Relaxed surfaces of AgHf2P3O12 (R-3c)

Miller indices refer to the conventional cell with roughly a = 8.8 Å, c = 22.5 Å. A slab's termination, or an adsorbate's site, needn't be the most stable one. Unless it was free, the lattice is the bulk crystal's, which may come from another functional.

A (01-12) slab (4 Ag, 8 Hf, 48 O and 12 P atoms), relaxed in r2SCAN with the first 26 atoms held:
72
Lattice="8.8303 0 0 0 9.1324 0 0 0 27.6894" pbc="T T F"
O 3.445 4.23 11.649
O 0.97 8.796 11.649
Hf 4.415 2.424 12.003
Hf 0 6.99 12.003
O 5.376 0.705 12.527
P 7.552 3.776 12.509
O 7.869 5.271 12.527
P 5.693 8.342 12.509
O 6.028 3.609 12.573
O 7.218 8.175 12.573
O 8.188 3.084 13.723
O 5.058 7.65 13.723
Ag 0 0.594 13.845
Ag 4.415 5.161 13.845
O 3.772 2.671 13.967
O 0.643 7.237 13.967
O 1.613 2.146 15.117
O 2.802 6.712 15.117
O 3.454 0.484 15.163
P 3.137 1.979 15.18
O 0.961 5.05 15.163
P 1.278 6.545 15.18
Hf 0 3.331 15.686
Hf 4.415 7.897 15.686
O 7.86 1.525 16.04
O 5.385 6.091 16.04
O 4.963 2.296 7.608
O 8.258 6.907 7.633
Ag 8.02 9.001 7.994
O 7.222 1.82 8.74
P 5.606 1.684 8.766
O 7.878 4.689 8.776
P 7.584 6.218 8.784
O 6.043 6.426 8.777
O 5.391 0.117 8.865
Hf 8.748 3.016 9.452
Hf 4.503 7.544 9.453
O 0.989 1.25 9.681
O 3.381 5.84 9.703
O 2.751 8.604 9.849
O 1.64 4.039 9.88
O 8.09 6.775 10.144
O 5.206 2.249 10.159
P 1.874 0.436 10.653
P 2.536 5.009 10.671
O 8.093 3.064 11.264
O 5.141 7.617 11.279
O 2.732 1.391 11.486
O 1.672 5.939 11.529
O 7.147 4.364 16.203
O 6.087 8.948 16.16
O 3.678 2.691 16.426
O 0.726 7.27 16.411
P 6.951 0.746 17.018
P 6.289 5.319 17.037
O 0.791 3.506 17.531
O 3.675 8.112 17.546
O 6.055 1.715 17.81
O 7.166 6.283 17.84
O 5.404 4.505 18.009
O 7.797 9.047 17.987
Hf 4.333 2.738 18.237
Hf 0.088 7.343 18.236
O 0.975 5.638 18.824
O 3.463 1.066 18.914
O 2.807 3.935 18.95
P 1.191 4.071 18.923
O 1.628 8.461 18.913
P 3.168 8.67 18.905
Ag 3.604 5.887 19.696
O 0.548 3.459 20.082
O 3.843 7.98 20.057

A (01-12) slab (4 Ag, 8 Hf, 48 O and 12 P atoms), relaxed in r2SCAN with the first 28 atoms held:
72
Lattice="8.8303 0 0 0 9.1324 0 0 0 27.5673" pbc="T T F"
O 6.103 1.11 11.482
O 7.143 5.677 11.482
O 5.385 3.933 11.649
O 7.86 8.499 11.649
Hf 4.415 2.127 12.003
Hf 0 6.693 12.003
O 3.454 0.408 12.527
P 1.278 3.479 12.509
O 0.961 4.974 12.527
P 3.137 8.045 12.509
O 2.802 3.312 12.573
O 1.613 7.878 12.573
O 0.643 2.787 13.723
O 3.772 7.353 13.723
Ag 0 0.297 13.845
Ag 4.415 4.863 13.845
O 5.058 2.374 13.967
O 8.188 6.94 13.967
O 7.218 1.849 15.117
O 6.028 6.415 15.117
O 5.376 0.187 15.163
P 5.693 1.682 15.18
O 7.869 4.753 15.163
P 7.552 6.248 15.18
Hf 0 3.034 15.686
Hf 4.415 7.6 15.686
O 0.97 1.227 16.04
O 3.445 5.794 16.04
O 3.799 2.01 7.563
O 0.616 6.577 7.563
Ag 3.869 4.099 8.111
Ag 0.546 8.666 8.111
P 3.158 1.332 8.74
O 1.578 1.496 8.696
O 0.984 4.36 8.712
P 1.257 5.898 8.74
O 2.837 6.062 8.696
O 3.431 8.927 8.712
Hf 0.054 2.721 9.468
Hf 4.362 7.287 9.468
O 7.834 0.938 9.661
O 5.412 5.504 9.661
O 7.174 3.754 9.848
O 6.071 8.32 9.848
O 3.635 1.911 10.079
O 0.781 6.477 10.079
P 6.961 0.145 10.683
P 6.284 4.711 10.683
O 0.757 2.788 11.218
O 3.658 7.355 11.218
O 1.71 4.073 16.02
O 2.705 8.64 16.02
O 5.132 2.428 16.369
O 8.114 6.994 16.369
P 1.904 0.414 16.985
P 2.511 4.981 16.985
O 8.137 3.249 17.491
O 5.109 7.816 17.491
O 2.827 1.351 17.747
O 1.589 5.917 17.747
O 3.347 4.126 17.93
O 1.068 8.692 17.93
Hf 4.536 2.466 18.259
Hf 8.709 7.033 18.259
O 5.394 0.77 18.794
O 6.078 3.569 18.825
O 7.851 5.336 18.794
O 7.167 8.135 18.825
P 7.633 3.782 18.898
P 5.612 8.348 18.898
O 8.303 3.153 20.034
O 4.942 7.719 20.034

A (10-14) slab (6 Ag, 12 Hf, 72 O and 18 P atoms), relaxed in r2SCAN:
108
Lattice="8.8303 0 0 0 12.7033 0 0 0 28.2597" pbc="T T F"
O 3.93 3.125 7.421
O 4.9 9.477 7.421
O 4.114 0.556 7.463
O 4.716 6.908 7.463
O 1.886 1.672 7.869
O 6.945 8.024 7.869
Hf 4.554 4.961 7.99
Hf 4.276 11.313 7.99
P 3.349 1.804 8.077
P 5.482 8.155 8.077
O 6.26 4.509 8.672
O 2.57 10.861 8.672
O 7.793 2.508 8.784
O 1.038 8.86 8.784
O 3.48 5.252 9.536
O 5.35 11.604 9.536
Ag 0.56 1.133 9.648
O 3.725 1.87 9.586
P 7.108 3.526 9.611
Ag 8.27 7.484 9.648
O 5.105 8.222 9.586
P 1.722 9.878 9.611
O 8.006 4.493 10.386
O 0.824 10.845 10.386
O 6.088 2.932 10.599
O 2.743 9.284 10.599
P 3.134 5.338 11.059
P 5.697 11.69 11.059
O 1.641 5.492 11.155
O 7.189 11.844 11.155
Hf 4.444 2.199 11.475
Hf 4.387 8.551 11.475
O 4.981 0.197 11.642
O 3.849 6.549 11.642
O 3.644 4.071 11.713
O 5.186 10.423 11.713
O 0.654 0.477 11.993
O 8.176 6.829 11.993
Hf 8.826 4.853 12.216
Hf 0.004 11.205 12.216
O 0.752 2.948 12.276
O 8.078 9.299 12.276
O 2.811 1.547 12.602
O 6.019 7.899 12.602
P 1.292 1.622 12.809
P 7.538 7.974 12.809
O 7.152 4.252 13.21
O 1.678 10.603 13.21
O 5.403 2.437 13.309
O 3.427 8.788 13.309
O 0.973 5.33 13.971
O 7.858 11.681 13.971
Ag 4.415 0.214 14.13
P 6.286 3.389 14.13
Ag 4.415 6.565 14.13
P 2.544 9.741 14.13
O 0.973 1.449 14.289
O 7.858 7.801 14.289
O 7.152 2.527 15.049
O 5.403 4.342 14.951
O 1.678 8.879 15.049
O 3.427 10.694 14.951
P 1.292 5.157 15.451
P 7.538 11.509 15.451
O 2.811 5.232 15.658
O 6.019 11.583 15.658
Hf 8.826 1.926 16.043
O 0.752 3.831 15.984
Hf 0.004 8.277 16.043
O 8.078 10.183 15.984
O 0.654 6.302 16.267
O 8.176 12.653 16.267
O 3.644 2.708 16.547
O 5.186 9.059 16.547
O 3.849 0.23 16.617
O 4.981 6.582 16.617
Hf 4.444 4.579 16.784
Hf 4.387 10.931 16.784
O 1.641 1.286 17.105
O 7.189 7.638 17.105
P 3.134 1.441 17.201
P 5.697 7.792 17.201
O 6.088 3.847 17.661
O 2.743 10.199 17.661
O 8.006 2.285 17.873
O 0.824 8.637 17.873
P 7.108 3.253 18.648
Ag 0.56 5.646 18.612
P 1.722 9.605 18.648
Ag 8.27 11.998 18.612
O 3.48 1.527 18.724
O 3.725 4.909 18.674
O 5.35 7.879 18.724
O 5.105 11.26 18.674
O 7.793 4.271 19.476
O 1.038 10.623 19.476
O 6.26 2.27 19.588
O 2.57 8.622 19.588
P 3.349 4.975 20.182
P 5.482 11.327 20.182
Hf 4.554 1.818 20.27
Hf 4.276 8.169 20.27
O 1.886 5.107 20.391
O 6.945 11.458 20.391
O 3.93 3.654 20.838
O 4.114 6.223 20.797
O 4.9 10.005 20.838
O 4.716 12.574 20.797

A (11-26) slab (8 Ag, 16 Hf, 96 O and 24 P atoms), relaxed in r2SCAN with the first 58 atoms held:
144
Lattice="12.7033 0 0 -6.138 14.0088 0 0 0 28.2688" pbc="T T F"
O 9.443 7.127 11.725
P 5.807 0.127 11.864
P 4.03 4.183 11.864
O 3.549 10.052 11.87
O 1.074 10.181 11.987
O 2.198 7.951 12.143
O 8.517 2.618 12.221
O -0.275 12.64 12.2
O 3.091 5.292 12.357
O 3.39 13.878 12.374
O -0.457 2.73 12.547
O 2.166 0.801 12.847
O 4.885 3.662 13.02
O 5.183 12.248 13.037
O 5.895 0.913 13.172
O 8.549 4.901 13.194
O 6.077 9.59 13.25
O 7.201 7.36 13.407
P 8.605 3.404 13.529
O 4.726 7.489 13.524
P 4.244 13.358 13.529
O -1.168 10.414 13.669
O 0.849 6.144 13.825
Hf 2.822 6.803 13.763
Hf 9.174 6.803 13.763
P 6.021 8.204 13.907
O -1.626 6.115 13.997
O 11.236 0.471 14.119
O -2.962 8.721 14.15
Ag 1.068 11.6 14.134
Ag 7.42 11.6 14.134
O 9.9 3.077 14.271
P 2.253 0.987 14.362
O 7.425 3.047 14.443
Hf -0.899 2.389 14.506
Hf 5.452 2.389 14.506
O 3.305 12.786 14.6
O 3.549 1.702 14.745
P -0.331 5.787 14.74
P -2.108 9.843 14.74
O 1.074 1.832 14.862
O -3.941 13.61 15.019
O -0.275 4.291 15.075
O 2.379 8.278 15.096
O 3.39 5.529 15.249
O -3.047 10.952 15.232
O 6.109 8.39 15.422
O 8.731 6.461 15.722
O 5.183 3.899 15.912
O -1.253 9.322 15.895
O -0.243 6.573 16.048
O 6.077 1.241 16.125
O 2.411 10.561 16.069
O 1.063 13.019 16.282
P 4.244 5.008 16.404
P 2.467 9.064 16.404
O -1.412 13.149 16.399
O 11.535 2.065 16.544
O -0.456 12.112 7.446
O 0.695 9.863 7.61
O -1.862 10 7.594
O 7.046 9.172 7.863
O 4.99 13.053 7.944
O 4.476 9.055 7.953
P -0.549 10.738 8.05
Hf -3.71 9.501 8.297
Hf 2.614 9.752 8.253
O 2.991 11.615 8.458
P 5.814 8.692 8.747
Ag 0.491 13.403 8.928
Ag 12.559 0.246 9.007
P 3.994 12.715 9.013
O 5.909 7.256 9.08
O -4.009 11.039 9.383
O 3.053 13.896 9.372
O -3.247 8.135 9.492
O -0.539 10.829 9.596
O 2.204 9.159 10.002
O 5.805 9.605 10.006
O -1.251 6.749 10.14
O -4.085 13.35 10.187
O -0.419 3.936 10.304
O 4.624 12.154 10.288
O 0.634 1.654 10.529
O 10.858 1.86 10.645
O 4.912 4.63 10.734
P -2.285 7.646 10.694
P -4.044 11.904 10.682
O 7.004 0.487 10.919
Hf 9.042 1.134 11.029
Hf 2.589 1.191 11.05
P -0.525 2.647 11.018
O 4.525 0.465 11.079
Ag 6.315 6.293 11.233
O 3.109 3.027 11.325
O -1.688 8.96 11.251
O 7.4 11.543 11.46
O -2.795 11.615 11.486
Ag 0.21 5.713 11.597
P 2.257 9.325 11.566
Hf 5.443 10.772 11.633
Hf -0.924 10.719 11.657
O 4.942 11.566 16.566
O 7.426 11.735 16.665
Hf 3.063 12.431 16.737
P -0.119 13.872 16.743
Hf -3.289 12.397 16.763
Ag 8.051 3.402 16.852
O 5.165 6.162 16.903
O 10.058 0.163 17.077
O 3.77 8.71 17.134
P 8.802 6.552 17.275
Hf 5.743 8.004 17.286
Hf -0.738 8.08 17.312
O 1.245 8.69 17.263
P 6.163 11.317 17.431
O 3.341 4.634 17.533
P 10.638 1.495 17.632
O -2.557 7.27 17.573
O 7.629 7.498 17.696
O 8.69 5.232 17.942
O 6.242 9.89 17.92
O -2.591 11.001 17.982
O 9.573 2.359 18.185
O 6.081 0.074 18.286
O -3.624 13.603 18.375
Ag 2.886 3.034 18.651
O 2.768 12.22 18.698
O 6.064 12.201 18.697
O 11.651 1.063 18.794
O -1.152 9.176 18.919
P -1.913 10.464 19.292
O -0.667 11.478 19.466
P 2.502 0.115 19.849
O 2.304 1.595 19.954
Hf -0.347 13.237 20.008
Hf 5.884 13.607 19.96
P 2.803 12.276 20.277
O -2.776 10.446 20.467
O -2.264 13.716 20.486
O 4.078 13.176 20.622
O -4.869 13.483 20.567
O 1.534 13.162 20.655
O 2.838 10.974 20.931
